Relaxed structures from a DFT study of gaseous c-C4H2F6; name: 1,1,2,2,3,3-hexafluorocyclobutane

They can include metastable forms and fragments. An ion may have rearranged or come apart. Learned potentials proposed many of the starting structures.

The neutral form of the molecule with SMILES FC1(F)CC(F)(F)C1(F)F (4 C, 6 F and 2 H atoms, singlet), relaxed in ωB97X-D3(BJ):
12
pbc="F F F"
F -1.611 0.248 -1.323
C -1.062 0.205 -0.092
F -2.037 0.37 0.817
C 0.173 1.108 0.06
C 1.076 -0.131 -0.062
F 1.644 -0.264 -1.278
F 2.031 -0.268 0.873
C -0.168 -1.063 0.106
F -0.31 -2.046 -0.785
F -0.264 -1.561 1.349
H 0.228 1.548 1.055
H 0.3 1.856 -0.72

The cation of the molecule with SMILES FC1(F)CC(F)(F)C1(F)F (4 C, 6 F and 2 H atoms, charge +1, doublet), relaxed in ωB97X-D3(BJ):
12
pbc="F F F"
F -1.63 0.333 -1.359
C -1.187 0.464 -0.162
F -2.107 0.49 0.729
C 0.16 1.094 0.087
C 1.053 -0.142 -0.082
F 1.502 -0.275 -1.33
F 2.055 -0.218 0.785
C 0.007 -1.281 0.174
F -0.206 -2.185 -0.7
F -0.231 -1.629 1.384
H 0.201 1.468 1.111
H 0.383 1.882 -0.636

The anion of the molecule with SMILES FC1(F)CC(F)(F)C1(F)F (4 C, 6 F and 2 H atoms, charge -1, doublet), relaxed in ωB97X-D3(BJ):
12
pbc="F F F"
F -1.585 0.634 -1.364
C -1.046 0.206 -0.136
F -2.126 0.226 0.694
C 0.18 1.041 0.268
C 1.045 -0.138 -0.206
F 1.614 0.105 -1.47
F 2.127 -0.471 0.555
C -0.167 -0.973 -0.202
F -0.376 -2.113 -0.871
F -0.217 -1.669 1.682
H 0.24 1.186 1.346
H 0.312 1.965 -0.296

The neutral form of the molecule with SMILES F[C]1CC(F)(F)C1(F)F (4 C, 5 F and 2 H atoms, doublet), relaxed in ωB97X-D3(BJ):
11
pbc="F F F"
F -1.463 -1.786 0.723
C -0.682 -0.735 0.575
C -0.999 0.553 -0.127
C 0.527 0.734 -0.282
F 1.054 1.68 0.521
F 0.957 0.952 -1.537
C 0.779 -0.725 0.246
F 1.661 -0.852 1.255
F 1.158 -1.581 -0.734
H -1.496 0.431 -1.095
H -1.497 1.33 0.457

The cation of the molecule with SMILES F[C]1CC(F)(F)C1(F)F (4 C, 5 F and 2 H atoms, charge +1, singlet), relaxed in ωB97X-D3(BJ):
11
pbc="F F F"
F -2.338 -0.317 0.211
C -1.119 -0.114 0.13
C -0.345 0.922 -0.537
C 0.954 0.097 -0.247
F 1.442 -0.488 -1.335
F 1.895 0.751 0.411
C 0.12 -0.922 0.647
F 0.13 -2.185 0.288
F 0.273 -0.764 1.951
H -0.62 1.162 -1.571
H -0.391 1.858 0.053

The anion of the molecule with SMILES F[C]1CC(F)(F)C1(F)F (4 C, 5 F and 2 H atoms, charge -1, singlet), relaxed in ωB97X-D3(BJ):
11
pbc="F F F"
F -1.314 -1.405 1.466
C -0.48 -0.344 1.046
C -0.99 0.557 -0.078
C 0.473 0.614 -0.511
F 1.176 1.733 -0.145
F 0.698 0.482 -1.858
C 0.736 -0.658 0.323
F 1.953 -0.782 0.985
F 0.784 -1.787 -0.541
H -1.578 0.077 -0.882
H -1.459 1.51 0.195

The neutral form of the molecule with SMILES FC1(F)[CH]C(F)(F)C1(F)F (4 C, 6 F and 1 H atoms, doublet), relaxed in ωB97X-D3(BJ):
11
pbc="F F F"
F 1.67 -0.678 1.24
C 0.995 -0.475 0.09
F 1.836 -0.733 -0.934
C -0.348 -1.137 0.003
C -1.091 0.162 -0.09
F -1.761 0.367 -1.243
F -1.934 0.424 0.931
C 0.282 0.922 -0.002
F 0.593 1.632 -1.091
F 0.421 1.686 1.087
H -0.664 -2.17 0.009

The cation of the molecule with SMILES FC1(F)[CH]C(F)(F)C1(F)F (4 C, 6 F and 1 H atoms, charge +1, singlet), relaxed in ωB97X-D3(BJ):
11
pbc="F F F"
F 1.813 0.399 0.281
C 0.883 -0.458 -0.13
F 1.38 -1.683 -0.27
C -0.394 -0.455 0.644
C -0.886 0.658 1.223
F -1.949 0.658 1.94
F -0.36 1.833 1.115
C 0.338 0.01 -1.481
F -0.155 -0.79 -2.305
F 0.246 1.224 -1.771
H -0.916 -1.397 0.756

The anion of the molecule with SMILES FC1(F)[CH]C(F)(F)C1(F)F (4 C, 6 F and 1 H atoms, charge -1, singlet), relaxed in ωB97X-D3(BJ):
11
pbc="F F F"
F 1.353 -0.54 1.711
C 0.892 -0.475 0.377
F 2.092 -0.768 -0.308
C -0.329 -1.118 0.002
C -1.008 0.084 -0.374
F -1.445 0.271 -1.704
F -2.168 0.494 0.321
C 0.259 0.873 -0.006
F 0.863 1.548 -1.028
F 0.127 1.785 1.001
H -0.636 -2.154 0.007
